Relaxed point defects in Fe13Ge3 (Pm-3m)

Each is one defect in a periodic cell, named by the atoms that it adds and removes. Nearby atoms may have rearranged, and its site needn't be the most stable one. Unless it was free, the lattice is the bulk crystal's, which may come from another functional.

One Fe vacancy (Fe51Ge12, net moment 132.7 μB), relaxed in r2SCAN:
63
Lattice="5.775 -5.775 -5.775 5.775 5.775 -5.775 5.775 5.775 5.775" pbc="T T T"
Fe 10.118 1.454 -7.282
Fe 7.229 -1.507 -7.207
Ge 8.677 0.017 -5.803
Fe 8.669 2.862 -5.78
Ge 11.522 2.902 -5.758
Ge 5.884 -3.003 -5.666
Fe 4.343 -1.507 -4.321
Fe 7.24 -1.411 -4.31
Fe 7.248 1.458 -4.302
Fe 10.076 1.46 -4.304
Fe 7.237 4.246 -4.313
Fe 4.338 4.338 -4.293
Fe 10.043 4.343 -4.321
Fe 13.021 4.301 -4.315
Ge 5.884 5.884 -3.003
Fe 5.8 -2.924 -2.924
Ge 5.747 0.017 -2.873
Fe 8.679 -0.004 -2.871
Fe 5.77 2.862 -2.881
Fe 8.67 2.878 -2.88
Fe 11.545 2.894 -2.913
Ge 11.567 5.747 -2.873
Fe 8.626 5.8 -2.924
Fe 14.412 5.77 -2.881
Fe 4.277 -1.456 -1.456
Fe 7.234 -1.495 -1.495
Fe 7.246 1.46 -1.474
Fe 4.319 4.319 -1.498
Fe 7.229 4.343 -1.507
Fe 10.094 4.277 -1.456
Fe 10.055 7.234 -1.495
Fe 13.01 7.246 -1.474
Fe 1.482 -1.437 -1.437
Fe 4.268 1.454 -1.432
Fe 10.113 1.482 -1.437
Fe 7.24 7.24 -1.411
Fe 0.015 0.015 0.015
Fe 5.787 -0.014 -0.014
Ge 8.644 -0.013 -0.013
Fe 2.851 2.851 0.025
Ge 5.792 2.902 -0.028
Fe 8.637 2.894 -0.005
Ge 8.677 5.747 0.017
Fe 5.761 5.761 0.012
Fe 11.536 5.787 -0.014
Ge 11.537 8.644 -0.013
Fe 8.679 8.679 -0.004
Ge 2.772 0.109 0.109
Fe 4.364 1.465 1.465
Fe 7.233 1.473 1.473
Fe 10.021 1.462 1.462
Fe 4.28 4.28 1.459
Fe 7.235 4.301 1.471
Fe 7.248 7.248 1.458
Fe 10.076 7.246 1.46
Fe 2.854 2.854 2.854
Fe 5.771 2.904 2.904
Fe 8.653 2.895 2.895
Ge 5.762 5.762 2.869
Fe 8.669 5.77 2.862
Fe 8.67 8.67 2.878
Fe 7.237 7.237 4.246
Fe 4.322 4.322 4.322

One Ge vacancy (Fe52Ge11, net moment 135.5 μB), relaxed in r2SCAN:
63
Lattice="5.775 -5.775 -5.775 5.775 5.775 -5.775 5.775 5.775 5.775" pbc="T T T"
Fe 8.677 -0.004 -8.672
Ge 11.513 -0.002 -8.658
Fe 12.997 1.463 -7.255
Fe 7.262 -4.286 -7.197
Fe 7.246 -1.466 -7.239
Fe 10.074 -1.466 -7.238
Fe 7.249 1.414 -7.238
Fe 10.058 1.48 -7.231
Ge 5.926 3.037 -5.913
Fe 8.673 -2.854 -5.763
Fe 11.539 0.005 -5.784
Fe 8.638 2.906 -5.803
Fe 14.392 2.879 -5.774
Ge 8.671 -0.015 -5.742
Ge 11.564 2.856 -5.742
Fe 7.222 -1.481 -4.311
Fe 10.104 1.435 -4.254
Fe 7.226 1.511 -4.347
Fe 10.057 4.342 -4.349
Fe 13.016 4.308 -4.293
Fe 7.262 4.352 -4.285
Fe 5.756 -2.909 -2.908
Fe 8.638 -2.897 -2.896
Ge 5.789 0.031 -2.918
Fe 8.617 0 -2.895
Fe 2.894 2.885 -2.891
Fe 5.775 2.89 -2.869
Fe 8.669 2.883 -2.889
Fe 11.55 2.905 -2.884
Fe 8.673 5.786 -2.853
Ge 11.542 5.77 -2.884
Fe 2.859 -2.841 -2.84
Fe 7.212 -1.476 -1.475
Fe 10.009 -1.475 -1.474
Fe 10.101 1.425 -1.502
Fe 7.241 1.481 -1.466
Fe 7.246 4.31 -1.465
Fe 10.074 4.311 -1.465
Fe 4.361 -1.437 -1.435
Fe 4.282 1.425 -1.432
Fe 10.118 7.295 -1.443
Fe 2.865 -0.032 -0.031
Fe 5.801 0.022 0.023
Ge 8.635 0.003 0.004
Ge 5.767 2.89 -0.003
Fe 8.677 2.877 -0.003
Ge 11.513 2.891 -0.001
Ge 8.671 5.807 -0.014
Fe 11.539 5.765 0.006
Fe 1.475 1.418 1.419
Fe 7.249 4.311 1.415
Fe 10.104 7.295 1.436
Fe 10.101 10.047 1.427
Fe 4.297 1.456 1.457
Fe 7.252 1.499 1.5
Fe 10.074 1.451 1.452
Fe 4.343 4.331 1.521
Fe 10.058 4.318 1.481
Fe 7.226 7.202 1.512
Fe 5.8 2.916 2.917
Fe 8.638 5.746 2.907
Ge 5.926 5.635 3.039
Fe 5.769 5.753 5.754
